Crystal record: YAlB2O6 (R-3)

YAlB2O6 was modelled from LuAlB2O6 (R-3; itself a constructed crystal) by replacing Lu by Y.

Method
The geometry is from PBEsol (VASP, 520 eV cutoff) under symmetry constraints. Single-point runs followed with PBEsol+SOC (VASP). Values from the hybrid HSE06 (VASP) and the machine-learned potential SevenNet-0 follow a separate relaxation.

Computing times, on virtual CPUs of a shared Intel Xeon server
Method | k-points | One run
PBEsol (VASP) | 7×7×7 | 58 s on 2 CPUs
PBEsol+SOC (VASP) | 7×7×7 | 3.4 min on 4 CPUs
r2SCAN (VASP) | 7×7×7 | 76 s on 8 CPUs
r2SCANh (VASP) | 3×3×3 | 2.2 min on 16 CPUs
HSE06 (VASP) | 3×3×3 | 2.9 min on 16 CPUs
SevenNet-0 | n/a | under 1 s on 1 CPU
One run is the wall time to compute the 10-atom cell from scratch, at fixed geometry with those k-points, plus any analysis of its bands, orbitals and charges, which differs between methods. Semilocal runs correct the energies, forces and stresses of r2SCANh (VASP) and HSE06 (VASP) for a coarse k-mesh, and a single run's time leaves them out.

The HSE06 k-mesh is coarse, which can put its gap about 0.05 eV off.

Structure
The crystal is trigonal (R-3). Its primitive cell in POSCAR format:
YAlB2O6
1.0
-2.3511 -1.3574 -5.0643
0 2.7149 -5.0643
2.3511 -1.3574 -5.0643
B O Al Y
2 6 1 1
Direct
0.7624 0.7624 0.7624
0.2376 0.2376 0.2376
0.4871 0.7195 0.0705
0.5129 0.2805 0.9295
0.7195 0.0705 0.4871
0.2805 0.9295 0.5129
0.0705 0.4871 0.7195
0.9295 0.5129 0.2805
0.5 0.5 0.5
0 0 0

Y has 6 O at 2.29 Å; Al has 6 O at 1.91 Å; B has 3 O at 1.38 Å.

Properties
Property | PBEsol | HSE06 | PBEsol+SOC | SevenNet-0
Band gap (eV) | 5.46 | 7.43 | 5.45 | n/a
Formation energy (eV/atom) | −3.017 | −3.088 | n/a | −2.955
Volume per atom (Å³) | 9.70 | 9.71 | n/a | 9.99
Bulk modulus (GPa) | 177 | n/a | n/a | 155
Harmonic-mean electron mass (m_e) | n/a | 1.394 | 1.404 | n/a
Shear modulus (GPa) | 83 | n/a | n/a | 74
Debye temperature from elasticity (K) | 711 | n/a | n/a | 674

In PBEsol the gap is indirect; the valence edge is mainly O p; the conduction edge is mainly Y d.

Stability
At 0 K, PBEsol in the program GPAW finds no imaginary vibration at the zone centre.